Relaxed structures: P42/mnm SnO2(100) on P-31m CaSb2O6(11-20)

6 cells of SnO2(100) on 2 of CaSb2O6(11-20), with [010] along [1-100]; the film is strained by +3.8% and −4.3% in the plane and +0.8% along its normal. The learned potential PET-MAD placed the film on the substrate, for up to three pairs of terminations. DFT then relaxed up to 6 Å on each side of the interface, with the rest of the substrate held and the rest of the film rigid, and the same atoms of each slab alone.

The strained slab of P42/mnm SnO2(100) alone (96 O and 48 Sn atoms), relaxed in r2SCAN+rVV10:
144
Lattice="0 9.0983 0 -9.9787 0 0 0 0 32" pbc="T T F"
O -7.043 1.181 6.593
O -3.717 1.18 6.593
O -0.391 1.18 6.593
O -7.043 5.729 6.593
O -3.717 5.73 6.593
O -0.391 5.73 6.593
Sn -8.706 1.792 7.588
Sn -5.38 1.792 7.588
Sn -2.054 1.792 7.588
Sn -8.706 6.341 7.588
Sn -5.38 6.341 7.588
Sn -2.054 6.342 7.588
O -7.043 7.425 8.45
O -7.043 2.876 8.45
O -3.717 2.876 8.45
O -0.39 2.876 8.45
O -3.717 7.425 8.45
O -0.39 7.425 8.45
O -8.706 0.536 9.15
O -5.38 0.536 9.15
O -2.053 0.536 9.15
O -8.706 5.085 9.15
O -5.38 5.085 9.15
O -2.053 5.086 9.151
Sn -7.043 4.142 10.021
Sn -3.716 4.141 10.021
Sn -0.39 4.142 10.021
Sn -7.043 8.691 10.021
Sn -3.716 8.691 10.021
Sn -0.39 8.691 10.021
O -8.706 3.237 10.914
O -5.38 3.237 10.915
O -2.053 3.238 10.915
O -8.706 7.786 10.914
O -5.38 7.786 10.914
O -2.053 7.787 10.915
O -7.042 0.965 11.51
O -3.716 0.965 11.511
O -0.39 0.965 11.511
O -7.042 5.514 11.51
O -3.716 5.514 11.51
O -0.39 5.514 11.51
Sn -8.706 1.864 12.407
Sn -5.379 1.864 12.407
Sn -2.053 1.864 12.407
Sn -8.706 6.413 12.407
Sn -5.379 6.413 12.407
Sn -2.053 6.413 12.407
O -7.042 2.759 13.317
O -3.716 2.759 13.317
O -0.39 2.759 13.317
O -7.042 7.308 13.317
O -3.716 7.308 13.317
O -0.39 7.308 13.317
O -8.706 0.486 13.894
O -5.38 0.486 13.894
O -2.053 0.486 13.894
O -8.706 5.035 13.894
O -5.38 5.035 13.894
O -2.053 5.035 13.894
Sn -7.043 4.139 14.803
Sn -3.716 4.139 14.803
Sn -0.39 4.139 14.803
Sn -7.043 8.688 14.803
Sn -3.716 8.688 14.803
Sn -0.39 8.688 14.803
O -8.706 3.243 15.711
O -5.379 3.243 15.711
O -2.053 3.243 15.711
O -8.706 7.792 15.711
O -5.379 7.792 15.711
O -2.053 7.792 15.711
O -7.043 0.969 16.288
O -3.716 0.969 16.288
O -0.39 0.969 16.288
O -7.043 5.518 16.288
O -3.716 5.518 16.288
O -0.39 5.518 16.288
Sn -8.706 1.864 17.198
Sn -5.379 1.864 17.198
Sn -2.053 1.864 17.198
Sn -8.706 6.413 17.198
Sn -5.379 6.413 17.198
Sn -2.053 6.413 17.198
O -7.042 2.759 18.108
O -3.716 2.759 18.108
O -0.39 2.759 18.108
O -7.042 7.308 18.108
O -3.716 7.308 18.108
O -0.39 7.308 18.108
O -8.706 0.486 18.685
O -5.38 0.486 18.685
O -2.053 0.486 18.685
O -8.706 5.035 18.685
O -5.38 5.035 18.685
O -2.053 5.035 18.685
Sn -7.043 4.139 19.594
Sn -3.716 4.139 19.594
Sn -0.39 4.139 19.594
Sn -7.043 8.688 19.594
Sn -3.716 8.688 19.594
Sn -0.39 8.688 19.594
O -8.706 3.24 20.489
O -5.379 3.24 20.489
O -2.053 3.24 20.489
O -8.706 7.79 20.489
O -5.379 7.79 20.489
O -2.053 7.79 20.489
O -7.044 0.963 21.09
O -3.717 0.963 21.09
O -0.391 0.963 21.09
O -7.044 5.512 21.09
O -3.717 5.512 21.09
O -0.391 5.512 21.09
Sn -8.707 1.869 21.982
Sn -5.38 1.869 21.982
Sn -2.054 1.869 21.982
Sn -8.707 6.418 21.982
Sn -5.38 6.418 21.982
Sn -2.054 6.418 21.982
O -7.043 2.811 22.849
O -3.717 2.811 22.849
O -0.391 2.811 22.849
O -7.043 7.36 22.849
O -3.717 7.36 22.849
O -0.391 7.36 22.849
O -8.705 0.604 23.556
O -5.379 0.604 23.556
O -2.052 0.604 23.556
O -8.705 5.153 23.556
O -5.379 5.153 23.556
O -2.052 5.153 23.556
Sn -7.044 4.072 24.417
Sn -3.718 4.072 24.417
Sn -0.392 4.072 24.417
Sn -7.044 8.621 24.417
Sn -3.718 8.621 24.417
Sn -0.392 8.621 24.417
O -8.707 3.47 25.416
O -5.381 3.47 25.416
O -2.054 3.47 25.416
O -8.707 8.019 25.416
O -5.381 8.019 25.416
O -2.054 8.019 25.416
